Relaxed crystal structures

Ti2VB2 (P4/mbm), relaxed in PBE:
{"group": "P4/mbm", "cell": {"a": 5.935, "c": 3.164}, "sites": [["V", "2a", 0, 0, 0], ["Ti", "4h", 0.1821, 0.6821, 0.5], ["B", "4g", 0.3931, 0.8931, 0]]}

V2CoB2 (Cmmm), relaxed in PBE:
{"group": "Cmmm", "cell": {"a": 2.942, "b": 10.651, "c": 3.036}, "sites": [["V", "4j", 0, 0.3611, 0.5], ["Co", "2a", 0, 0, 0], ["B", "4i", 0, 0.2047, 0]]}

TiV2B (Cmcm), relaxed in PBE:
{"group": "Cmcm", "cell": {"a": 3.162, "b": 20.184, "c": 3.037}, "sites": [["Ti", "4c", 0, 0.063, 0.25], ["V", "4c", 0, 0.3542, 0.25], ["V", "4c", 0, 0.2126, 0.25], ["B", "4c", 0, 0.4768, 0.25]]}

V3B (Cmcm), relaxed in PBE:
{"group": "Cmcm", "cell": {"a": 3.019, "b": 20.156, "c": 2.973}, "sites": [["V", "4c", 0, 0.0603, 0.25], ["V", "4c", 0, 0.3602, 0.25], ["V", "4c", 0, 0.2123, 0.25], ["B", "4c", 0, 0.4757, 0.25]]}

TiV5B2 (Pmmn), relaxed in PBE:
{"group": "Pmmn", "origin": 2, "cell": {"a": 3.04, "b": 2.991, "c": 20.622}, "sites": [["V", "2a", 0.25, 0.25, 0.0401], ["B", "2a", 0.25, 0.25, 0.9264], ["B", "2b", 0.25, 0.75, 0.8782], ["V", "2b", 0.25, 0.75, 0.1549], ["Ti", "2b", 0.25, 0.75, 0.7597], ["V", "2b", 0.25, 0.75, 0.3222], ["V", "2b", 0.25, 0.75, 0.609], ["V", "2b", 0.25, 0.75, 0.4633]]}
